Relaxed point defects in MgTiO3 (R3c)

Each is one defect in a periodic cell, named by the atoms that it adds and removes. Nearby atoms may have rearranged, and its site needn't be the most stable one. Unless it was free, the lattice is the bulk crystal's, which may come from another functional.

One interstitial O atom (Mg16O49Ti16, charge -2), loosely relaxed in r2SCAN:
81
Lattice="-5.0692 -8.7801 0 -10.1384 0 0 -5.0692 -2.9267 -9.1597" pbc="T T T"
Mg -15.216 -11.685 -9.13
Mg -12.704 -7.327 -9.108
Mg -7.614 -7.343 -9.094
Mg -5.096 -2.922 -8.985
Ti -10.137 -5.861 -8.48
Ti -17.774 -10.253 -8.4
Ti -12.668 -10.247 -8.448
Ti -15.231 -5.844 -8.449
O -11.804 -6.042 -7.651
O -9.461 -4.344 -7.657
O -11.61 -2.836 -7.724
O -9.263 -10.455 -7.554
O -14.341 -10.413 -7.634
O -17.072 -8.724 -7.588
O -12.021 -8.691 -7.616
O -14.24 -7.194 -7.627
O -9.176 -7.21 -7.635
O -6.764 -6.053 -7.648
O -14.566 -4.355 -7.573
O -6.653 -2.775 -7.603
Mg -12.625 -4.389 -6.915
Mg -15.21 -8.777 -6.797
Mg -10.163 -8.812 -6.782
Mg -7.613 -4.368 -6.83
Ti -12.688 -7.294 -6.17
Ti -7.621 -7.295 -6.158
Ti -10.163 -2.926 -6.183
Ti -4.945 -2.99 -5.892
O -13.16 -2.98 -5.651
O -6.201 -4.395 -5.428
O -11.091 -4.284 -5.359
O -8.502 -3.092 -5.358
O -15.86 -10.164 -5.341
O -10.81 -10.143 -5.304
O -13.663 -8.637 -5.337
O -8.612 -8.637 -5.33
O -16.103 -7.486 -5.319
O -11.048 -7.472 -5.341
O -8.341 -5.813 -5.339
O -13.382 -5.749 -5.348
Mg -7.595 -10.183 -4.518
Mg -10.187 -5.823 -4.483
Mg -7.617 -1.457 -4.519
Mg -5.093 -5.833 -4.448
O -4.508 -3.4 -4.104
Ti -12.845 -4.239 -3.989
Ti -15.226 -8.796 -3.868
Ti -10.169 -8.751 -3.862
Ti -7.603 -4.382 -3.909
O -9.466 -7.223 -3.059
O -11.641 -5.687 -3.051
O -9.251 -4.542 -3.061
O -12.045 -2.804 -3.06
O -11.836 -8.931 -3.035
O -6.746 -8.941 -3.043
O -14.569 -7.352 -2.994
O -6.6 -5.704 -3.024
O -6.995 -2.852 -3.049
O -9.173 -1.364 -3.046
O -4.088 -1.193 -2.956
O -3.943 -4.978 -2.707
Mg -5.081 -2.948 -2.276
Mg -7.619 -7.284 -2.195
Mg -12.692 -7.223 -2.223
Mg -10.172 -2.935 -2.23
Ti -10.2 -5.836 -1.639
Ti -7.631 -1.444 -1.587
Ti -2.55 -1.449 -1.584
Ti -5.051 -5.864 -1.524
O -11.145 -7.178 -0.78
O -8.504 -6.024 -0.78
O -10.83 -4.304 -0.757
O -5.758 -4.316 -0.753
O -3.536 -2.819 -0.776
O -5.959 -1.654 -0.785
O -13.369 -8.746 -0.711
O -8.285 -8.713 -0.738
O -6.088 -7.238 -0.722
O -8.613 -2.796 -0.743
O -11.032 -1.631 -0.738
O -13.573 -6.13 -0.576

One interstitial O atom (Mg16O49Ti16, charge -1, atomic moments summing to 0.9 μB), loosely relaxed in r2SCAN:
81
Lattice="-5.0692 -8.7801 0 -10.1384 0 0 -5.0692 -2.9267 -9.1597" pbc="T T T"
Mg -12.705 -7.322 -9.088
Mg -7.622 -7.339 -9.094
Mg -10.154 -2.917 -9.109
Mg -5.086 -2.928 -9.039
Ti -10.148 -5.858 -8.477
Ti -12.666 -10.255 -8.434
Ti -17.779 -10.245 -8.412
Ti -15.237 -5.849 -8.449
O -11.644 -2.83 -7.687
O -14.343 -10.422 -7.619
O -9.302 -10.436 -7.616
O -17.084 -8.726 -7.59
O -12.029 -8.703 -7.605
O -14.242 -7.189 -7.621
O -9.17 -7.2 -7.634
O -11.808 -6.042 -7.636
O -6.758 -6.05 -7.639
O -14.568 -4.339 -7.586
O -9.48 -4.339 -7.639
O -6.639 -2.793 -7.581
Mg -12.647 -4.393 -6.887
Mg -15.215 -8.774 -6.791
Mg -10.159 -8.79 -6.791
Mg -7.635 -4.386 -6.815
Ti -12.689 -7.296 -6.164
Ti -7.62 -7.297 -6.156
Ti -10.161 -2.914 -6.174
Ti -5.033 -2.966 -6.04
O -13.245 -2.847 -5.681
O -13.374 -5.736 -5.352
O -6.194 -4.367 -5.407
O -15.859 -10.163 -5.332
O -10.816 -10.164 -5.329
O -13.665 -8.634 -5.329
O -8.622 -8.624 -5.324
O -16.105 -7.489 -5.317
O -11.048 -7.478 -5.331
O -8.336 -5.806 -5.332
O -11.131 -4.275 -5.335
O -8.516 -3.1 -5.342
Mg -7.585 -10.151 -4.492
Mg -10.179 -5.832 -4.486
Mg -5.083 -5.836 -4.46
Mg -7.618 -1.464 -4.516
O -4.332 -3.42 -4.255
Ti -15.209 -8.786 -3.859
Ti -10.162 -8.751 -3.864
Ti -7.612 -4.397 -3.895
Ti -12.727 -4.323 -3.941
O -6.941 -2.873 -3.063
O -12.029 -2.823 -3.061
O -11.82 -8.95 -3.041
O -6.731 -8.943 -3.03
O -14.556 -7.319 -3.002
O -9.488 -7.224 -3.039
O -11.695 -5.697 -3.049
O -6.615 -5.719 -3.023
O -9.267 -4.558 -3.047
O -9.156 -1.362 -3.047
O -4.076 -1.22 -2.978
O -4.048 -4.864 -2.728
Mg -5.028 -2.962 -2.303
Mg -12.689 -7.273 -2.205
Mg -7.62 -7.301 -2.196
Mg -10.159 -2.928 -2.222
Ti -10.168 -5.842 -1.597
Ti -7.611 -1.465 -1.586
Ti -2.547 -1.449 -1.573
Ti -5.076 -5.861 -1.512
O -11.141 -7.18 -0.764
O -8.508 -6.029 -0.757
O -10.83 -4.312 -0.751
O -3.529 -2.814 -0.771
O -5.947 -1.661 -0.779
O -13.349 -8.75 -0.728
O -8.286 -8.717 -0.726
O -6.102 -7.239 -0.719
O -5.767 -4.326 -0.728
O -8.608 -2.802 -0.746
O -11.027 -1.64 -0.74
O -13.573 -6.118 -0.622
